Relaxed structures: SrPdCu4

In SrPdCu4, every Pd atom was replaced by Co, Ni, Pt or Au. Each began in the structure of SrPdCu4, and the atoms and the lattice relaxed within its symmetry.

SrPdCu4 (P-6m2), relaxed in PBEsol (GPAW):
{"group": "P-6m2", "cell": {"a": 5.187, "c": 4.1}, "sites": [["Cu", "1e", "2/3", "1/3", 0], ["Cu", "3k", 0.5041, 0.0083, 0.5], ["Pd", "1c", "1/3", "2/3", 0], ["Sr", "1a", 0, 0, 0]]}

SrPdCu4 (P-6m2), relaxed in GAM (VASP):
{"group": "P-6m2", "cell": {"a": 5.347, "c": 4.34}, "sites": [["Cu", "1e", "2/3", "1/3", 0], ["Cu", "3k", 0.5029, 0.0058, 0.5], ["Pd", "1c", "1/3", "2/3", 0], ["Sr", "1a", 0, 0, 0]]}

SrCoCu4 (P-6m2), spin-polarized, relaxed in PBEsol (GPAW):
{"group": "P-6m2", "cell": {"a": 5.112, "c": 3.966}, "sites": [["Co", "1c", "1/3", "2/3", 0], ["Cu", "1e", "2/3", "1/3", 0], ["Cu", "3k", 0.0029, 0.5014, 0.5], ["Sr", "1a", 0, 0, 0]]}

SrCoCu4 (P-6m2), spin-polarized, relaxed in GAM (VASP):
{"group": "P-6m2", "cell": {"a": 5.275, "c": 4.2}, "sites": [["Co", "1c", "1/3", "2/3", 0], ["Cu", "1e", "2/3", "1/3", 0], ["Cu", "3k", 0.0029, 0.5015, 0.5], ["Sr", "1a", 0, 0, 0]]}

SrNiCu4 (P-6m2), relaxed in PBEsol (GPAW):
{"group": "P-6m2", "cell": {"a": 5.112, "c": 3.968}, "sites": [["Cu", "1e", "2/3", "1/3", 0], ["Cu", "3k", 0.0025, 0.5013, 0.5], ["Ni", "1c", "1/3", "2/3", 0], ["Sr", "1a", 0, 0, 0]]}

SrNiCu4 (P-6m2), relaxed in GAM (VASP):
{"group": "P-6m2", "cell": {"a": 5.259, "c": 4.196}, "sites": [["Cu", "1e", "2/3", "1/3", 0], ["Cu", "3k", 0.0027, 0.5013, 0.5], ["Ni", "1c", "1/3", "2/3", 0], ["Sr", "1a", 0, 0, 0]]}

SrPtCu4 (P-6m2), relaxed in GAM (VASP):
{"group": "P-6m2", "cell": {"a": 5.34, "c": 4.322}, "sites": [["Cu", "1e", "2/3", "1/3", 0], ["Cu", "3k", 0.5017, 0.0033, 0.5], ["Pt", "1c", "1/3", "2/3", 0], ["Sr", "1a", 0, 0, 0]]}

SrAuCu4 (P-6m2), relaxed in PBEsol (GPAW):
{"group": "P-6m2", "cell": {"a": 5.315, "c": 4.083}, "sites": [["Au", "1c", "1/3", "2/3", 0], ["Cu", "1e", "2/3", "1/3", 0], ["Cu", "3k", 0.5078, 0.0155, 0.5], ["Sr", "1a", 0, 0, 0]]}

SrAuCu4 (P-6m2), relaxed in GAM (VASP):
{"group": "P-6m2", "cell": {"a": 5.454, "c": 4.361}, "sites": [["Au", "1c", "1/3", "2/3", 0], ["Cu", "1e", "2/3", "1/3", 0], ["Cu", "3k", 0.5047, 0.0094, 0.5], ["Sr", "1a", 0, 0, 0]]}

SrNiCu4 (P-6m2), held on the lattice of SrPdCu4, relaxed in r2SCAN (VASP):
{"group": "P-6m2", "cell": {"a": 5.235, "c": 4.112}, "sites": [["Cu", "1e", "2/3", "1/3", 0], ["Cu", "3k", 0.0031, 0.5016, 0.5], ["Ni", "1c", "1/3", "2/3", 0], ["Sr", "1a", 0, 0, 0]]}

SrNiCu4 (P-6m2), held on the lattice of SrPdCu4, relaxed in PBEsol (GPAW):
{"group": "P-6m2", "cell": {"a": 5.187, "c": 4.1}, "sites": [["Cu", "1e", "2/3", "1/3", 0], ["Cu", "3k", 0.0031, 0.5015, 0.5], ["Ni", "1c", "1/3", "2/3", 0], ["Sr", "1a", 0, 0, 0]]}

SrNiCu4 (P-6m2), held on the lattice of SrPdCu4, relaxed in GAM (VASP):
{"group": "P-6m2", "cell": {"a": 5.347, "c": 4.34}, "sites": [["Cu", "1e", "2/3", "1/3", 0], ["Cu", "3k", 0.0031, 0.5016, 0.5], ["Ni", "1c", "1/3", "2/3", 0], ["Sr", "1a", 0, 0, 0]]}
